Relaxed structures: Hg0.1875Cd0.8125S0.5Se0.5/Zn0.5Mg0.5Te on ZnTe(110)

Each layer is strained to the substrate's lattice, and an alloy is one quasirandom cell.

Bulk Hg0.1875Cd0.8125S0.5Se0.5, strained in its (110) plane (13 Cd, 3 Hg, 8 S and 8 Se atoms), relaxed in r2SCAN+rVV10:
32
Lattice="8.6083 0 0 0 12.174 0 0 0 8.3461" pbc="T T T"
Hg 8.548 0.057 1.045
Cd 4.299 6.07 1.04
Se 2.141 4.532 1.066
Se 6.459 4.529 1.063
Hg 8.604 6.134 1.099
Se 2.149 10.712 1.052
S 6.465 10.697 1.067
Cd 4.378 12.169 1.109
Cd 2.155 2.879 3.14
Cd 6.524 9.193 3.136
S 4.325 1.507 3.159
S 8.587 1.519 3.171
Cd 6.453 2.947 3.194
Se 4.345 7.657 3.154
S 8.572 7.664 3.169
Hg 2.096 9.105 3.193
S 6.477 4.544 5.193
Se 2.133 4.558 5.194
Cd 4.372 5.992 5.219
Cd 8.541 6.055 5.154
S 2.134 10.729 5.208
S 6.474 10.713 5.195
Cd 4.307 12.087 5.159
Cd 8.603 12.145 5.21
Cd 6.518 3.018 7.236
Cd 2.153 9.178 7.233
Se 4.323 1.51 7.282
S 8.584 1.511 7.26
Cd 2.085 2.949 7.294
Se 4.327 7.665 7.278
Se 8.583 7.673 7.263
Cd 6.454 9.259 7.301

A superlattice of the two layers (26 Cd, 6 Hg, 16 Mg, 16 S, 16 Se, 32 Te and 16 Zn atoms), relaxed in r2SCAN:
128
Lattice="8.6083 0 0 0 12.174 0 0 0 34.8921" pbc="T T T"
Se 2.132 4.408 0.964
Hg 0.023 6.077 1.014
Hg 8.556 -0.001 1.059
Se 6.461 4.476 1.122
Cd 4.271 5.96 1.089
Se 2.138 10.606 1.064
S 6.459 10.619 1.104
Cd 4.351 12.088 1.12
Cd 2.144 2.771 3.071
S 4.316 1.4 3.185
S 8.583 1.41 3.22
Cd 6.449 2.834 3.21
Se 4.335 7.545 3.201
S 8.563 7.538 3.156
Hg 2.082 8.975 3.203
Cd 6.517 9.079 3.158
Se 2.126 4.435 5.154
S 6.471 4.427 5.22
Cd 8.536 5.942 5.162
S 2.127 10.605 5.225
S 6.469 10.599 5.217
Cd 4.296 11.975 5.186
Cd 4.362 5.875 5.267
Cd 8.602 12.033 5.259
Se 4.314 1.402 7.303
S 8.582 1.399 7.309
Cd 2.078 2.853 7.28
Cd 6.514 2.908 7.271
Se 4.32 7.541 7.332
Se 8.582 7.542 7.29
Cd 2.147 9.062 7.259
Cd 6.453 9.132 7.316
Se 2.141 4.406 9.43
Se 2.148 10.587 9.436
S 6.463 10.587 9.421
Se 6.455 4.412 9.454
Cd 4.294 5.959 9.458
Hg 8.607 6.013 9.493
Cd 4.37 12.057 9.473
Hg 8.556 12.12 9.452
S 4.327 1.376 11.538
Cd 2.158 2.752 11.51
Cd 6.522 9.086 11.482
S 8.589 1.39 11.593
Cd 6.453 2.825 11.584
Se 4.351 7.534 11.583
S 8.568 7.547 11.57
Hg 2.098 8.98 11.578
Se 2.128 4.448 13.552
S 6.49 4.425 13.582
Cd 8.545 5.948 13.572
S 2.135 10.598 13.615
S 6.483 10.591 13.553
Cd 4.308 11.963 13.551
Cd 4.375 5.859 13.656
Cd 0.003 12.033 13.657
Se 4.317 1.494 15.598
Cd 6.47 9.072 15.613
S 0.005 1.422 15.721
Cd 2.079 2.929 15.715
Cd 6.546 2.958 15.678
Se 4.311 7.522 15.731
Se 8.606 7.497 15.742
Cd 2.141 9.064 15.657
Zn 0.024 0.204 17.711
Mg 4.295 0.201 17.765
Zn 0.019 6.211 17.843
Zn 4.289 6.203 17.792
Te 6.535 10.811 17.81
Te 2.15 4.677 17.914
Te 6.465 4.709 17.879
Te 2.084 10.751 17.904
Te 0.016 1.677 19.931
Te 4.319 1.76 20.045
Zn 6.505 3.223 20.048
Te 4.238 7.699 19.965
Zn 2.106 9.223 20.048
Zn 2.139 3.223 20.116
Te 0.054 7.607 20.098
Mg 6.482 9.269 20.074
Mg 0.034 0.202 22.284
Mg 4.272 0.192 22.304
Te 6.519 4.64 22.258
Zn 0.032 6.161 22.325
Mg 4.276 6.221 22.302
Te 2.15 10.644 22.266
Te 2.092 4.561 22.396
Te 6.46 10.741 22.385
Te 4.232 1.679 24.62
Mg 6.478 3.242 24.645
Te 0.003 7.512 24.619
Mg 2.121 9.238 24.649
Te 0.058 1.591 24.693
Zn 2.11 3.205 24.689
Te 4.305 7.598 24.698
Mg 6.49 9.233 24.682
Zn 0.032 0.165 26.909
Mg 4.275 0.19 26.924
Te 2.152 4.641 26.916
Zn 0.027 6.174 26.911
Zn 4.277 6.174 26.909
Te 6.524 10.808 26.937
Te 6.456 4.716 26.984
Te 2.082 10.721 26.987
Te 0.015 1.689 29.057
Zn 6.499 3.22 29.141
Te 4.235 7.689 29.051
Zn 2.104 9.194 29.138
Te 4.319 1.761 29.174
Zn 2.145 3.223 29.161
Te 0.054 7.584 29.154
Mg 6.481 9.249 29.203
Mg 0.019 0.151 31.351
Mg 4.28 0.171 31.414
Te 6.512 4.624 31.371
Zn 0.029 6.136 31.373
Mg 4.287 6.23 31.382
Te 2.154 10.628 31.35
Te 2.108 4.553 31.465
Te 6.45 10.7 31.534
Te 8.595 7.609 33.589
Te 0.038 1.617 33.694
Zn 2.149 3.161 33.745
Te 4.328 7.634 33.746
Te 4.258 1.608 33.761
Mg 6.453 3.26 33.794
Mg 2.151 9.277 33.784
Mg 6.47 9.328 33.946
